Relaxed point defects in Ga4Sb3As (P-43m)

Each is one defect in a periodic cell, named by the atoms that it adds and removes. Nearby atoms may have rearranged, and its site needn't be the most stable one. Unless it was free, the lattice is the bulk crystal's, which may come from another functional.

One interstitial Zn atom (As6Ga24Sb18Zn, charge +2), relaxed in HSE06:
49
Lattice="-5.9928 -5.9928 5.9928 -5.9928 5.9928 5.9928 -5.9928 0 -11.9857" pbc="T T T"
Ga -7.451 1.441 -7.438
Sb -9.046 -2.958 -6.055
As -6 0.019 -5.983
Sb -9.006 2.993 -6.013
Ga -10.595 -4.552 -4.553
Ga -10.532 1.442 -4.563
Ga -7.446 -1.422 -4.54
Ga -4.544 1.445 -4.531
Sb -12.009 -2.998 -2.994
Sb -8.987 0.022 -2.995
Sb -2.978 0.009 -3.009
Sb -11.975 3.003 -3.024
Sb -5.922 -2.954 -2.947
Ga -10.474 -1.508 -1.509
Ga -13.439 1.443 -1.525
Ga -7.417 1.443 -1.452
Ga -10.62 4.475 -1.357
Ga -4.455 -1.349 -1.35
Sb -8.986 -2.999 0.02
As -11.963 -0.017 -0.013
As -5.999 0.018 0.024
Sb -8.954 3.002 -0.006
Ga -7.429 -1.448 1.449
Ga -1.453 -1.443 1.44
Ga -13.433 -1.525 1.45
Ga -10.451 1.445 1.459
Zn -13.457 1.486 1.472
Ga -4.543 1.465 1.455
Ga -7.422 4.551 1.454
Sb -11.959 -2.998 3.016
Sb -6.003 -3.016 2.991
Sb -15.024 -0.049 3.037
Sb -8.969 -0.022 3.016
Sb -2.986 0.01 2.982
Sb -5.991 3 2.996
Ga -4.642 -1.351 4.463
Ga -7.435 1.461 4.535
Ga -4.56 4.547 4.543
Ga -7.444 -4.54 4.556
Ga -10.525 -1.445 4.561
Ga -13.416 1.443 4.595
Sb -8.99 -2.999 5.994
As -11.969 -0.012 6
As -6.016 0.016 6.006
Sb -8.979 2.979 6.004
As -6.006 5.981 5.979
Ga -7.449 -1.452 7.429
Ga -10.536 1.447 7.442
Sb -9.006 -0.025 8.979

One interstitial Zn atom (As6Ga24Sb18Zn, charge +1, atomic moments summing to 0.6 μB), relaxed in HSE06:
49
Lattice="-5.9928 -5.9928 5.9928 -5.9928 5.9928 5.9928 -5.9928 0 -11.9857" pbc="T T T"
Sb -8.986 -0.012 -8.988
Ga -7.449 1.461 -7.457
Sb -9.009 -2.985 -5.983
As -5.945 0.067 -6.045
Sb -8.984 2.997 -5.987
Ga -10.633 -4.633 -4.636
Ga -7.367 -1.375 -4.613
Ga -10.552 1.448 -4.555
Ga -4.534 1.468 -4.546
Sb -11.98 -2.985 -3.01
Zn -8.994 -3.025 -2.99
Sb -5.994 -2.985 -2.978
Sb -14.968 -0.009 -2.979
Sb -8.988 0.006 -2.995
Sb -3.007 -0.007 -3.01
Sb -11.986 3.001 -2.996
Ga -10.607 -1.368 -1.373
Ga -4.55 -1.422 -1.424
Ga -7.424 1.449 -1.434
Ga -13.441 1.467 -1.443
Ga -10.537 4.549 -1.449
Sb -8.967 -2.984 -0.005
As -5.98 0.019 0.008
Sb -8.993 2.998 -0.003
As -12.032 0.069 0.058
Ga -7.411 -1.421 1.446
Ga -13.43 -1.446 1.452
Ga -4.532 1.446 1.455
Ga -10.526 1.462 1.468
Ga -7.446 4.511 1.473
Sb -11.982 -2.991 3
Sb -5.991 -3.003 2.997
Sb -14.981 0.012 2.998
Sb -8.99 -0.011 2.999
Sb -5.991 2.97 2.999
Ga -7.451 -4.559 4.522
Ga -7.449 1.447 4.541
Ga -4.537 4.511 4.524
Ga -10.504 -1.482 4.556
Ga -4.571 -1.424 4.551
Ga -13.332 1.36 4.637
As -6.056 5.908 5.924
Sb -8.962 -3.017 6.004
As -6.003 0.018 5.988
Sb -9.013 2.977 5.986
As -11.921 -0.085 6.066
Ga -7.432 -1.423 7.421
Ga -7.472 4.51 7.435
Ga -10.522 1.433 7.467

One interstitial Zn atom (As6Ga24Sb18Zn), relaxed in HSE06:
49
Lattice="-5.9928 -5.9928 5.9928 -5.9928 5.9928 5.9928 -5.9928 0 -11.9857" pbc="T T T"
Sb -8.979 -0.017 -8.988
Ga -7.428 1.497 -7.493
As -5.913 0.129 -6.085
Sb -8.97 2.999 -5.982
Sb -9.021 -2.966 -5.939
Ga -10.67 -4.674 -4.675
Ga -7.324 -1.322 -4.663
Ga -13.401 -1.427 -4.552
Ga -10.534 1.447 -4.538
Sb -11.927 -2.971 -3.018
Zn -8.991 -3.016 -2.996
Sb -6.049 -2.97 -2.973
Sb -14.953 -0.015 -2.962
Sb -8.986 -0.025 -2.995
Sb -3.022 -0.015 -3.027
Sb -11.989 3.006 -2.991
Ga -10.523 4.577 -1.468
Ga -4.576 -1.428 -1.438
Ga -7.442 1.449 -1.45
Ga -13.465 1.506 -1.413
Ga -10.645 -1.323 -1.327
Sb -8.953 -2.969 -0.046
As -5.983 0.026 0.002
Sb -9.006 2.999 -0.005
As -12.062 0.129 0.095
Ga -10.503 -4.485 1.419
Ga -7.415 -1.427 1.436
Ga -4.525 1.431 1.447
Ga -13.443 -1.415 1.47
Ga -10.547 1.495 1.504
Ga -7.445 4.483 1.487
Sb -11.981 -2.986 2.996
Sb -5.993 -3.013 2.998
Sb -8.997 -0.017 3.001
Sb -14.982 0.054 2.998
Sb -5.991 2.934 3
Ga -7.454 -4.595 4.508
Ga -4.536 4.482 4.51
Ga -10.486 -1.509 4.571
Ga -4.566 -1.431 4.562
Ga -7.457 1.434 4.551
Ga -13.297 1.32 4.676
As -6.085 5.847 5.882
Sb -8.934 -3.035 6.009
As -5.999 0.024 5.993
Sb -9.044 2.961 5.982
As -11.89 -0.144 6.107
Ga -7.49 4.485 7.42
Ga -10.521 1.399 7.483
